Relaxed structures from a DFT study of interstitial Si at the C core of the basal 30° Shockley partial in SiC (P63mc)

They can include metastable forms and reference structures, such as a clean host or a free molecule. Learned potentials proposed many of the starting structures, and made any amorphous part.

The defect in the dipole's cell (C448Si449, charge +1, net moment 1 μB), relaxed in r2SCAN:
897
Lattice="19.1785 -20.1684 -0.681 18.2296 20.1684 0.7312 0 0 12.3107" pbc="T T T"
Si 20.82 -2.199 0.133
C 15.387 -0.332 0.081
C 17.269 -17.957 0.19
Si 20.833 -17.332 0.193
C 20.887 -15.442 0.248
C 20.898 -5.352 0.243
Si 19.108 -4.729 0.23
C 19.054 -2.834 0.158
C 24.433 -2.799 0.185
Si 15.49 -2.222 0.193
Si 26.209 -2.137 0.197
Si 11.895 0.286 0.17
C 15.552 -15.435 0.285
Si 19.111 -14.809 0.259
C 19.141 -12.914 0.29
C 24.498 -12.92 0.314
Si 15.585 -12.289 0.324
Si 20.924 -12.287 0.291
C 15.593 -10.404 0.324
C 20.932 -10.397 0.302
Si 17.37 -9.772 0.302
Si 22.713 -9.759 0.324
C 17.363 -7.879 0.284
C 22.707 -7.859 0.317
Si 15.584 -7.262 0.3
Si 20.919 -7.243 0.284
C 15.562 -5.375 0.272
Si 13.783 -4.758 0.313
Si 24.474 -4.695 0.278
C 13.733 -2.862 0.274
C 13.806 -12.905 0.364
C 10.258 -10.392 0.427
C 26.288 -10.4 0.384
Si 12.038 -9.777 0.376
C 12.035 -7.892 0.358
Si 10.257 -7.286 0.418
Si 26.285 -7.208 0.392
C 10.255 -5.402 0.43
C 26.281 -5.298 0.359
Si 28.071 -9.764 0.451
C 28.067 -7.854 0.477
Si 8.474 -4.806 0.514
Si 29.895 -4.697 0.543
Si 10.252 -2.393 0.523
C 31.673 -5.35 0.596
C 8.47 -2.925 0.585
C 29.94 -2.801 0.603
Si 5.006 -2.225 0.646
C 10.268 -0.477 0.566
C 3.227 -2.842 0.661
Si 31.752 -2.191 0.689
C 5.117 -0.325 0.723
C 31.879 -0.297 0.836
Si 3.338 0.313 0.761
Si 35.418 0.321 0.835
Si 8.652 0.343 0.899
Si 30.141 0.344 0.91
C 3.43 2.202 0.869
Si 7.027 2.821 0.949
C 8.827 2.173 1.025
C 30.202 2.242 1.025
Si 33.737 2.845 0.961
C 7.082 4.702 0.998
Si 5.294 5.351 0.965
Si 7.109 7.868 1.041
Si 28.48 2.971 1.142
Si 10.7 5.303 1.126
Si 32.017 5.373 1.069
C 10.689 7.213 1.124
C 28.49 4.827 1.163
Si 26.71 5.419 1.241
C 26.709 7.297 1.232
Si 12.474 7.857 1.206
Si 28.488 7.902 1.173
C 12.464 9.755 1.216
Si 24.926 10.395 1.227
C 24.929 12.279 1.223
Si 12.472 12.925 1.248
C 24.999 2.252 1.315
C 12.499 4.686 1.26
C 23.183 4.753 1.322
Si 16.08 5.351 1.328
Si 21.406 5.372 1.343
C 16.053 7.246 1.284
C 21.384 7.264 1.31
Si 17.829 7.876 1.304
Si 23.154 7.895 1.285
C 17.818 9.765 1.292
C 23.15 9.775 1.266
Si 14.249 10.391 1.262
Si 19.597 10.398 1.292
C 14.253 12.291 1.282
C 19.603 12.292 1.299
Si 17.827 12.915 1.307
Si 23.158 12.904 1.269
C 17.852 14.805 1.338
C 23.175 14.791 1.299
Si 16.08 15.438 1.337
Si 21.41 15.43 1.335
Si 25.075 0.353 1.437
C 14.346 2.187 1.427
C 19.708 2.215 1.428
Si 12.53 2.795 1.365
Si 17.921 2.837 1.427
Si 23.225 2.864 1.372
C 17.867 4.726 1.358
C 16.132 17.334 1.398
Si 17.92 17.964 1.414
C 23.344 -0.297 1.526
Si 19.81 0.32 1.533
C 18.002 19.859 1.491
C 18.06 -0.322 1.572
Si 14.503 0.294 1.623
C 19.931 -17.959 1.717
Si 18.164 -17.328 1.737
C 16.396 -2.848 1.731
C 21.732 -2.822 1.695
Si 18.154 -2.211 1.685
Si 23.503 -2.181 1.689
C 12.757 -0.362 1.738
C 18.215 -15.439 1.792
Si 16.445 -14.806 1.823
Si 21.786 -14.809 1.798
C 21.817 -12.913 1.828
Si 18.251 -12.29 1.834
C 18.261 -10.402 1.839
Si 20.039 -9.767 1.838
C 14.702 -7.889 1.848
C 20.032 -7.871 1.825
Si 18.25 -7.254 1.817
C 18.228 -5.365 1.78
C 23.583 -5.333 1.819
Si 16.446 -4.742 1.793
Si 21.784 -4.717 1.775
C 27.207 -2.72 1.816
Si 12.864 -2.249 1.831
C 16.471 -12.913 1.854
Si 12.924 -12.278 1.914
Si 23.603 -12.287 1.851
C 12.929 -10.4 1.906
C 23.609 -10.393 1.869
Si 14.706 -9.778 1.867
Si 25.393 -9.755 1.914
C 25.388 -7.846 1.92
Si 12.925 -7.283 1.886
Si 23.598 -7.228 1.861
C 12.914 -5.402 1.873
Si 27.192 -4.653 1.904
Si 9.365 -9.78 1.974
C 9.363 -7.901 1.961
Si 7.587 -7.289 2.026
Si 28.966 -7.221 2.034
Si 11.141 -4.808 1.976
C 11.126 -2.921 2.031
C 7.591 -5.413 2.054
C 28.976 -5.317 2.051
Si 5.831 -4.759 2.11
Si 7.631 -2.268 2.148
Si 29.052 -2.159 2.144
Si 32.58 -4.721 2.159
C 5.859 -2.861 2.172
C 32.631 -2.825 2.226
Si 2.345 -2.209 2.211
Si 34.429 -2.201 2.264
C 7.718 -0.364 2.284
C 2.428 -0.313 2.279
Si 0.666 0.319 2.308
Si 5.968 0.302 2.307
Si 27.636 0.55 2.348
C 34.518 -0.306 2.362
Si 32.76 0.329 2.4
C 6.108 2.187 2.449
Si 4.329 2.832 2.432
C 29.274 -0.293 2.455
C 32.844 2.219 2.495
C 4.388 4.721 2.487
Si 31.091 2.861 2.566
C 9.793 4.66 2.634
C 31.125 4.75 2.614
Si 7.998 5.322 2.564
C 8.007 7.228 2.585
C 27.62 2.369 2.705
Si 9.792 2.757 2.65
Si 29.37 5.417 2.694
C 29.377 7.294 2.703
Si 9.793 7.855 2.654
C 9.787 9.758 2.68
Si 11.57 10.396 2.746
Si 25.852 2.917 2.825
C 25.828 4.79 2.798
Si 13.4 5.334 2.802
Si 24.055 5.395 2.845
C 13.376 7.233 2.761
C 24.043 7.281 2.821
Si 15.157 7.868 2.811
Si 20.494 7.883 2.846
Si 25.818 7.9 2.777
C 15.144 9.76 2.807
C 20.486 9.77 2.829
C 25.815 9.776 2.759
Si 16.926 10.395 2.829
Si 22.262 10.4 2.809
C 11.57 12.302 2.772
C 16.932 12.291 2.841
C 22.267 12.289 2.81
Si 15.152 12.916 2.83
Si 20.494 12.913 2.838
C 11.607 2.133 2.898
C 22.358 2.23 2.93
C 15.194 4.715 2.869
C 20.528 4.736 2.893
Si 18.748 5.361 2.89
C 18.722 7.255 2.85
C 15.178 14.808 2.861
C 20.516 14.802 2.867
Si 18.747 15.435 2.886
C 18.795 17.33 2.942
C 26.055 -0.247 2.99
Si 22.449 0.335 3.046
C 17.044 2.207 2.977
Si 15.247 2.827 2.953
Si 20.58 2.848 2.952
C 15.438 -0.337 3.148
C 20.703 -0.311 3.092
Si 17.173 0.311 3.098
C 19.055 -2.834 3.238
Si 20.819 -2.199 3.213
C 17.268 -17.956 3.267
Si 20.825 -17.328 3.271
C 20.884 -15.439 3.326
Si 19.109 -14.807 3.337
C 15.574 -5.382 3.349
C 20.899 -5.353 3.321
Si 19.109 -4.729 3.308
C 13.77 -2.879 3.346
C 24.449 -2.786 3.262
Si 15.514 -2.226 3.267
Si 26.237 -2.117 3.281
Si 11.807 0.246 3.291
C 15.552 -15.434 3.362
C 13.807 -12.905 3.442
C 19.14 -12.912 3.368
C 24.498 -12.919 3.391
Si 15.585 -12.291 3.401
Si 20.923 -12.286 3.369
C 15.595 -10.407 3.4
C 20.932 -10.397 3.38
Si 17.371 -9.774 3.379
Si 22.713 -9.76 3.401
C 12.036 -7.901 3.435
C 17.367 -7.882 3.362
C 22.707 -7.861 3.395
Si 15.59 -7.268 3.378
Si 20.92 -7.243 3.362
C 26.283 -5.298 3.435
Si 13.799 -4.771 3.39
Si 24.48 -4.688 3.356
C 10.257 -10.393 3.505
C 26.288 -10.4 3.462
Si 12.038 -9.783 3.453
Si 28.071 -9.763 3.528
Si 10.252 -7.307 3.492
Si 26.286 -7.208 3.469
C 10.246 -5.44 3.504
C 28.067 -7.853 3.554
Si 8.477 -4.806 3.588
Si 29.894 -4.699 3.626
Si 10.238 -2.339 3.614
C 31.672 -5.349 3.674
C 8.476 -2.926 3.651
C 3.208 -2.846 3.738
C 29.936 -2.803 3.693
Si 4.978 -2.223 3.724
Si 31.747 -2.187 3.774
C 5.043 -0.326 3.801
Si 3.301 0.316 3.837
C 31.86 -0.293 3.932
Si 8.585 0.265 3.872
Si 35.418 0.322 3.911
C 3.417 2.206 3.948
Si 30.102 0.352 4.005
Si 7.027 2.811 4.027
Si 33.737 2.846 4.037
Si 5.294 5.35 4.043
C 10.217 -0.517 4.144
C 8.808 2.141 4.095
C 30.205 2.24 4.109
C 7.08 4.7 4.076
Si 32.017 5.373 4.146
Si 7.109 7.867 4.119
Si 28.474 2.927 4.229
C 28.486 4.802 4.245
Si 10.705 5.309 4.202
C 10.692 7.218 4.202
C 12.505 4.69 4.33
Si 26.712 5.413 4.319
C 26.709 7.292 4.31
Si 12.476 7.859 4.284
Si 28.487 7.902 4.25
C 12.466 9.757 4.294
C 23.148 9.774 4.343
Si 14.25 10.392 4.339
Si 24.925 10.393 4.306
C 24.926 12.275 4.302
Si 12.472 12.925 4.326
Si 23.155 12.903 4.346
C 24.999 2.261 4.39
Si 12.546 2.797 4.426
Si 23.225 2.865 4.447
C 17.867 4.726 4.437
C 23.182 4.753 4.4
Si 16.081 5.351 4.406
Si 21.405 5.372 4.42
C 16.053 7.247 4.362
C 21.383 7.264 4.387
Si 17.83 7.876 4.382
Si 23.153 7.894 4.362
C 17.818 9.765 4.37
Si 19.596 10.398 4.37
C 14.254 12.292 4.359
C 19.603 12.292 4.376
Si 17.826 12.914 4.385
C 17.851 14.804 4.415
C 23.169 14.788 4.375
Si 16.079 15.438 4.415
Si 21.403 15.428 4.412
Si 25.114 0.37 4.498
C 14.362 2.19 4.495
C 19.709 2.216 4.508
Si 17.923 2.837 4.506
C 16.13 17.333 4.475
Si 17.917 17.964 4.491
C 23.364 -0.288 4.588
Si 19.81 0.321 4.617
C 17.999 19.859 4.566
C 12.855 -0.372 4.746
C 18.06 -0.321 4.66
Si 14.55 0.295 4.663
C 19.925 -17.958 4.796
Si 18.16 -17.327 4.815
C 16.401 -2.847 4.814
C 21.735 -2.819 4.771
Si 18.158 -2.21 4.767
Si 23.508 -2.173 4.762
C 18.212 -15.438 4.871
Si 16.443 -14.805 4.902
Si 21.784 -14.806 4.875
C 16.47 -12.913 4.933
C 21.816 -12.911 4.906
Si 18.25 -12.289 4.912
Si 23.603 -12.288 4.929
C 18.26 -10.402 4.918
C 23.61 -10.393 4.947
Si 14.71 -9.782 4.945
Si 20.039 -9.767 4.916
C 14.71 -7.898 4.925
C 20.033 -7.872 4.903
Si 18.251 -7.254 4.895
Si 23.599 -7.227 4.937
C 12.934 -5.428 4.946
C 18.23 -5.366 4.86
C 23.584 -5.333 4.894
Si 16.449 -4.742 4.873
Si 21.786 -4.715 4.852
C 27.198 -2.73 4.897
Si 12.887 -2.27 4.882
Si 12.925 -12.279 4.991
C 12.93 -10.401 4.985
Si 25.393 -9.755 4.991
C 9.361 -7.905 5.043
C 25.389 -7.845 4.997
Si 12.934 -7.297 4.962
Si 11.16 -4.854 5.021
Si 27.189 -4.656 4.982
C 11.176 -3.022 5.026
Si 9.364 -9.783 5.054
Si 7.586 -7.288 5.102
Si 28.965 -7.223 5.112
C 7.587 -5.412 5.126
C 28.974 -5.32 5.13
Si 5.823 -4.762 5.182
Si 32.582 -4.723 5.236
C 5.836 -2.871 5.24
Si 7.595 -2.26 5.196
Si 29.023 -2.147 5.223
C 32.637 -2.828 5.303
Si 2.336 -2.21 5.29
Si 34.432 -2.201 5.342
C 7.593 -0.363 5.288
C 2.408 -0.313 5.363
C 34.528 -0.306 5.439
Si 0.654 0.32 5.389
Si 5.905 0.304 5.363
C 29.162 -0.262 5.515
Si 32.773 0.331 5.47
C 6.092 2.188 5.524
Si 4.321 2.837 5.508
C 32.848 2.221 5.572
Si 31.096 2.863 5.64
C 4.384 4.724 5.565
Si 8.003 5.318 5.636
Si 9.806 2.747 5.691
C 9.798 4.657 5.704
C 31.127 4.751 5.691
C 8.009 7.227 5.662
Si 9.794 7.858 5.73
C 27.591 2.372 5.779
Si 29.371 5.419 5.764
C 13.376 7.233 5.838
C 29.378 7.295 5.778
C 9.787 9.76 5.757
C 25.814 9.773 5.836
Si 11.571 10.397 5.823
C 11.57 12.302 5.85
C 10.243 -0.521 5.901
Si 25.838 2.928 5.9
C 15.193 4.714 5.947
C 25.822 4.797 5.878
Si 13.401 5.333 5.878
Si 24.051 5.398 5.923
C 18.721 7.255 5.928
C 24.041 7.282 5.899
Si 15.157 7.868 5.889
Si 20.494 7.883 5.924
Si 25.817 7.898 5.854
C 15.145 9.76 5.884
C 20.485 9.77 5.907
Si 16.926 10.395 5.907
Si 22.261 10.399 5.887
C 16.932 12.291 5.92
C 22.266 12.288 5.888
Si 15.153 12.916 5.908
Si 20.493 12.912 5.916
C 15.179 14.807 5.939
C 20.513 14.8 5.946
C 25.948 -0.285 6.047
C 11.642 2.155 5.955
C 22.361 2.23 6.009
Si 15.246 2.826 6.028
Si 20.581 2.847 6.031
C 20.529 4.736 5.972
Si 18.748 5.361 5.969
Si 18.744 15.435 5.964
C 18.788 17.329 6.021
Si 22.461 0.336 6.117
Si 27.59 0.554 6.142
C 17.041 2.206 6.057
C 15.417 -0.333 6.235
C 20.711 -0.311 6.17
Si 11.879 0.264 6.187
Si 17.161 0.312 6.184
C 17.267 -17.957 6.347
Si 20.823 -17.327 6.348
C 19.057 -2.834 6.319
C 24.433 -2.799 6.341
Si 15.509 -2.222 6.346
Si 20.822 -2.199 6.292
C 15.551 -15.435 6.441
C 20.882 -15.438 6.403
Si 19.108 -14.806 6.415
C 19.139 -12.912 6.446
Si 20.923 -12.286 6.446
C 17.366 -7.881 6.44
Si 20.92 -7.243 6.44
C 15.571 -5.38 6.427
C 20.9 -5.353 6.399
Si 19.11 -4.729 6.387
Si 24.474 -4.694 6.434
C 13.762 -2.872 6.424
Si 26.209 -2.136 6.353
C 13.806 -12.905 6.521
C 24.501 -12.923 6.469
Si 15.585 -12.29 6.481
C 15.594 -10.406 6.481
C 20.932 -10.396 6.458
C 26.288 -10.399 6.539
Si 12.038 -9.782 6.532
Si 17.371 -9.774 6.458
Si 22.713 -9.759 6.479
C 12.035 -7.9 6.512
C 22.707 -7.859 6.473
Si 15.588 -7.266 6.455
Si 26.285 -7.208 6.547
C 26.281 -5.298 6.514
Si 13.795 -4.766 6.464
Si 10.255 -2.334 6.48
C 10.257 -10.394 6.584
Si 28.071 -9.763 6.606
C 28.067 -7.853 6.632
Si 10.252 -7.303 6.57
C 10.247 -5.434 6.571
Si 8.479 -4.798 6.648
Si 29.895 -4.697 6.699
C 8.486 -2.912 6.684
Si 8.649 0.246 6.707
C 31.673 -5.349 6.752
C 3.204 -2.848 6.815
C 29.94 -2.801 6.759
Si 4.972 -2.226 6.795
Si 31.753 -2.191 6.845
C 5.019 -0.329 6.876
Si 3.288 0.317 6.918
C 31.88 -0.297 6.991
Si 35.416 0.322 6.994
C 3.412 2.207 7.025
Si 30.142 0.344 7.065
C 8.845 2.111 7.145
Si 7.04 2.795 7.087
Si 33.737 2.845 7.117
C 7.089 4.689 7.149
Si 5.298 5.345 7.117
C 30.202 2.242 7.181
Si 32.016 5.373 7.225
Si 7.11 7.868 7.194
Si 28.48 2.971 7.298
C 28.491 4.826 7.319
Si 10.707 5.315 7.272
C 10.692 7.222 7.277
Si 28.488 7.9 7.329
C 12.503 4.694 7.409
Si 26.71 5.418 7.397
C 16.053 7.246 7.44
C 26.708 7.295 7.388
Si 12.476 7.86 7.361
Si 23.153 7.894 7.44
C 12.466 9.757 7.371
C 17.818 9.765 7.448
C 23.148 9.774 7.421
Si 14.25 10.393 7.417
Si 19.596 10.398 7.448
Si 24.925 10.392 7.383
C 14.254 12.292 7.437
C 24.925 12.274 7.378
Si 12.473 12.925 7.403
Si 23.155 12.902 7.424
C 24.999 2.252 7.472
Si 12.542 2.803 7.498
Si 23.225 2.864 7.528
C 17.866 4.726 7.515
C 23.182 4.752 7.478
Si 16.08 5.351 7.484
Si 21.405 5.372 7.499
C 21.384 7.264 7.465
Si 17.829 7.876 7.46
C 19.603 12.292 7.455
Si 17.826 12.914 7.464
C 17.851 14.804 7.495
C 23.167 14.787 7.452
Si 16.079 15.438 7.494
Si 21.402 15.426 7.489
Si 25.075 0.353 7.593
C 14.35 2.191 7.573
C 19.707 2.215 7.585
Si 17.92 2.837 7.584
C 16.13 17.334 7.555
Si 17.917 17.964 7.572
C 18.056 -0.321 7.737
C 23.345 -0.297 7.684
Si 14.481 0.298 7.736
Si 19.808 0.32 7.694
C 17.998 19.859 7.653
Si 18.154 -2.21 7.845
Si 23.504 -2.181 7.846
C 12.716 -0.353 7.804
C 19.929 -17.959 7.875
Si 18.162 -17.328 7.894
C 18.214 -15.439 7.949
C 18.227 -5.365 7.938
Si 21.784 -4.717 7.932
C 16.394 -2.845 7.893
C 21.732 -2.822 7.853
Si 12.853 -2.243 7.942
Si 16.444 -14.805 7.98
Si 21.785 -14.809 7.951
C 16.471 -12.913 8.011
C 21.817 -12.913 7.983
Si 18.251 -12.289 7.99
Si 23.603 -12.288 8.005
C 18.26 -10.401 7.996
C 23.61 -10.393 8.024
Si 14.706 -9.776 8.023
Si 20.039 -9.766 7.994
C 14.7 -7.887 8.003
C 20.032 -7.871 7.981
Si 12.923 -7.279 8.038
Si 18.249 -7.253 7.973
Si 23.598 -7.228 8.017
C 12.91 -5.396 8.02
C 23.583 -5.333 7.975
Si 16.445 -4.74 7.95
C 11.112 -2.901 8.044
C 27.207 -2.72 7.971
Si 12.924 -12.278 8.07
C 12.929 -10.399 8.063
Si 9.365 -9.779 8.132
Si 25.393 -9.755 8.069
C 9.363 -7.899 8.121
C 25.388 -7.846 8.075
Si 11.136 -4.797 8.075
Si 27.192 -4.653 8.059
Si 7.587 -7.288 8.175
Si 28.966 -7.221 8.189
C 7.59 -5.411 8.192
C 28.976 -5.317 8.206
Si 7.622 -2.27 8.237
C 7.677 -0.367 8.232
Si 5.829 -4.761 8.254
Si 32.58 -4.721 8.315
C 5.853 -2.864 8.306
Si 29.052 -2.159 8.299
C 32.631 -2.825 8.383
Si 2.344 -2.21 8.371
Si 34.429 -2.201 8.422
Si 5.94 0.298 8.386
C 2.422 -0.313 8.454
C 34.519 -0.306 8.521
Si 0.663 0.319 8.474
Si 27.636 0.55 8.503
C 29.275 -0.293 8.61
Si 32.76 0.329 8.557
C 6.107 2.182 8.591
Si 4.327 2.832 8.579
C 4.389 4.72 8.64
C 32.844 2.219 8.651
Si 9.808 2.773 8.748
Si 31.091 2.861 8.722
Si 8 5.324 8.709
C 8.008 7.229 8.738
C 9.797 4.67 8.773
C 31.125 4.75 8.77
Si 9.794 7.857 8.807
C 9.788 9.759 8.835
C 27.62 2.369 8.861
Si 29.37 5.417 8.85
C 13.375 7.233 8.917
C 29.377 7.294 8.86
Si 25.818 7.9 8.933
C 25.816 9.776 8.915
Si 11.57 10.396 8.901
C 11.57 12.302 8.927
C 11.625 2.166 9.038
Si 25.852 2.917 8.981
C 15.19 4.713 9.025
C 20.528 4.736 9.05
C 25.828 4.79 8.954
Si 13.398 5.334 8.957
Si 18.747 5.361 9.046
Si 24.055 5.396 9.001
C 18.721 7.255 9.006
C 24.043 7.281 8.977
Si 15.156 7.868 8.967
Si 20.494 7.883 9.002
C 15.144 9.76 8.962
C 20.486 9.77 8.985
Si 16.926 10.395 8.984
Si 22.261 10.399 8.965
C 16.932 12.291 8.998
C 22.267 12.289 8.967
Si 15.152 12.916 8.986
Si 20.494 12.913 8.995
C 15.178 14.808 9.017
C 20.516 14.801 9.026
Si 18.746 15.435 9.043
C 26.056 -0.247 9.146
C 17.035 2.205 9.134
C 22.357 2.23 9.086
Si 15.24 2.824 9.107
Si 20.578 2.847 9.109
C 18.794 17.33 9.101
Si 22.448 0.335 9.203
C 15.384 -0.332 9.299
C 20.701 -0.311 9.25
Si 11.831 0.288 9.323
Si 17.143 0.31 9.253
C 17.269 -17.957 9.424
Si 20.832 -17.332 9.426
C 19.052 -2.834 9.397
C 24.45 -2.786 9.418
Si 15.489 -2.221 9.418
Si 20.817 -2.199 9.37
Si 26.238 -2.117 9.436
C 15.552 -15.435 9.518
C 20.887 -15.442 9.481
Si 19.111 -14.808 9.492
C 19.141 -12.913 9.524
C 24.497 -12.918 9.546
Si 20.924 -12.287 9.524
C 20.932 -10.397 9.536
Si 17.369 -9.772 9.535
C 17.362 -7.878 9.517
Si 15.583 -7.261 9.532
Si 20.919 -7.243 9.518
C 15.561 -5.374 9.504
C 20.897 -5.353 9.478
Si 13.782 -4.756 9.54
Si 19.107 -4.729 9.465
Si 24.481 -4.688 9.511
C 13.732 -2.859 9.492
C 13.807 -12.904 9.598
Si 15.585 -12.289 9.558
C 15.593 -10.404 9.557
C 26.288 -10.4 9.617
Si 12.038 -9.776 9.609
Si 22.713 -9.76 9.556
C 12.035 -7.891 9.59
C 22.706 -7.86 9.551
Si 10.257 -7.286 9.644
Si 26.286 -7.208 9.624
C 10.253 -5.403 9.645
C 26.284 -5.298 9.59
Si 10.232 -2.372 9.591
C 10.178 -0.464 9.609
Si 8.542 0.413 9.641
C 10.258 -10.39 9.662
Si 28.071 -9.763 9.684
C 28.067 -7.853 9.709
Si 8.472 -4.808 9.722
C 8.464 -2.932 9.746
C 31.672 -5.35 9.83
Si 29.893 -4.699 9.781
C 29.936 -2.803 9.849
C 3.225 -2.842 9.893
Si 5.004 -2.226 9.873
Si 31.747 -2.187 9.929
C 5.109 -0.326 9.956
Si 3.334 0.312 9.997
C 31.859 -0.293 10.088
Si 35.42 0.321 10.07
C 3.429 2.202 10.103
Si 30.101 0.352 10.16
C 8.808 2.179 10.195
Si 7.02 2.833 10.162
Si 33.737 2.846 10.194
C 7.078 4.71 10.225
Si 5.292 5.354 10.195
C 30.205 2.24 10.265
Si 32.018 5.373 10.302
Si 7.109 7.868 10.272
Si 28.474 2.927 10.384
C 28.486 4.802 10.401
Si 10.703 5.307 10.354
C 10.69 7.216 10.357
Si 12.475 7.857 10.44
Si 28.488 7.904 10.407
C 12.465 9.755 10.449
C 24.999 2.261 10.545
C 12.501 4.692 10.49
Si 26.713 5.414 10.475
C 16.052 7.245 10.518
C 21.384 7.265 10.543
C 26.71 7.294 10.465
Si 17.829 7.876 10.538
Si 23.154 7.895 10.517
C 17.818 9.765 10.526
C 23.15 9.776 10.499
Si 14.249 10.392 10.495
Si 19.596 10.398 10.526
Si 24.927 10.396 10.461
C 14.253 12.292 10.515
C 19.603 12.292 10.533
C 24.929 12.28 10.456
Si 12.472 12.925 10.481
Si 17.827 12.915 10.541
Si 23.158 12.904 10.501
C 23.175 14.791 10.529
Si 12.538 2.802 10.585
Si 23.225 2.866 10.603
C 17.864 4.725 10.593
C 23.182 4.754 10.555
Si 16.078 5.349 10.562
Si 21.406 5.373 10.575
C 17.852 14.805 10.572
Si 16.08 15.438 10.571
Si 21.409 15.43 10.567
C 16.132 17.334 10.632
Si 17.92 17.963 10.65
C 23.364 -0.289 10.743
Si 25.114 0.37 10.653
C 14.348 2.191 10.654
C 19.703 2.215 10.663
Si 17.917 2.835 10.662
C 18.002 19.859 10.73
C 18.042 -0.321 10.811
Si 14.491 0.297 10.828
Si 19.799 0.32 10.77
C 21.736 -2.82 10.926
Si 18.145 -2.21 10.921
Si 23.508 -2.173 10.918
C 12.746 -0.35 10.912
C 19.934 -17.961 10.952
Si 18.165 -17.33 10.971
C 18.215 -15.44 11.026
Si 21.787 -14.81 11.03
C 18.223 -5.363 11.015
C 23.584 -5.333 11.049
Si 16.438 -4.738 11.027
Si 21.786 -4.715 11.008
C 16.381 -2.843 10.967
Si 12.855 -2.244 11.039
Si 16.445 -14.806 11.057
C 16.471 -12.913 11.088
C 21.818 -12.914 11.061
Si 12.925 -12.276 11.147
Si 18.251 -12.289 11.067
Si 23.603 -12.287 11.084
C 12.929 -10.397 11.14
C 18.26 -10.401 11.073
C 23.61 -10.392 11.102
Si 14.706 -9.775 11.1
Si 20.038 -9.766 11.071
Si 25.393 -9.755 11.147
C 14.701 -7.887 11.081
C 20.03 -7.871 11.058
Si 12.924 -7.278 11.117
Si 18.247 -7.252 11.05
Si 23.599 -7.228 11.092
C 12.911 -5.398 11.101
Si 27.189 -4.656 11.137
C 27.198 -2.731 11.053
Si 9.367 -9.773 11.209
C 9.368 -7.888 11.197
C 25.389 -7.845 11.153
Si 11.139 -4.799 11.177
C 11.117 -2.916 11.181
Si 7.59 -7.283 11.257
Si 28.965 -7.223 11.267
C 7.597 -5.403 11.28
C 28.974 -5.321 11.285
Si 5.83 -4.764 11.338
Si 7.645 -2.312 11.342
Si 9.616 -0.74 11.272
Si 32.582 -4.723 11.391
C 5.862 -2.869 11.395
Si 2.354 -2.21 11.447
Si 29.022 -2.147 11.378
C 7.786 -0.341 11.4
C 32.636 -2.828 11.458
Si 34.432 -2.201 11.497
C 2.441 -0.314 11.523
Si 0.673 0.318 11.547
Si 5.998 0.313 11.507
C 34.526 -0.306 11.595
Si 32.772 0.331 11.625
C 29.161 -0.262 11.671
C 6.124 2.191 11.674
C 32.848 2.22 11.728
Si 4.334 2.831 11.661
C 4.391 4.719 11.719
Si 31.095 2.863 11.795
C 31.127 4.751 11.847
Si 7.997 5.322 11.791
C 8.007 7.227 11.817
C 27.591 2.372 11.934
Si 9.796 2.745 11.853
C 9.79 4.65 11.856
Si 29.372 5.419 11.919
C 29.378 7.296 11.933
Si 9.793 7.856 11.886
C 9.787 9.758 11.913
C 25.822 4.798 12.033
Si 13.397 5.331 12.037
C 13.375 7.231 11.995
Si 15.156 7.867 12.045
Si 25.819 7.902 12.01
C 15.144 9.759 12.04
C 25.818 9.779 11.992
Si 11.57 10.396 11.979
Si 22.262 10.4 12.043
C 11.57 12.301 12.005
C 22.268 12.291 12.044
C 11.624 2.151 12.123
Si 25.838 2.928 12.055
C 15.189 4.712 12.104
C 20.529 4.736 12.126
Si 18.748 5.361 12.123
Si 24.052 5.4 12.078
C 18.722 7.255 12.083
C 24.043 7.284 12.054
Si 20.495 7.884 12.079
C 20.486 9.77 12.063
Si 16.926 10.394 12.062
C 16.932 12.291 12.075
Si 15.152 12.915 12.063
Si 20.495 12.914 12.072
C 15.179 14.807 12.094
C 20.519 14.803 12.102
Si 18.749 15.436 12.12
C 25.948 -0.285 12.202
C 17.034 2.205 12.213
C 22.361 2.23 12.163
Si 15.238 2.823 12.189
Si 20.58 2.847 12.185
C 18.8 17.332 12.177
C 20.709 -0.312 12.32
Si 17.144 0.31 12.336
Si 22.459 0.335 12.269
Si 27.59 0.554 12.297
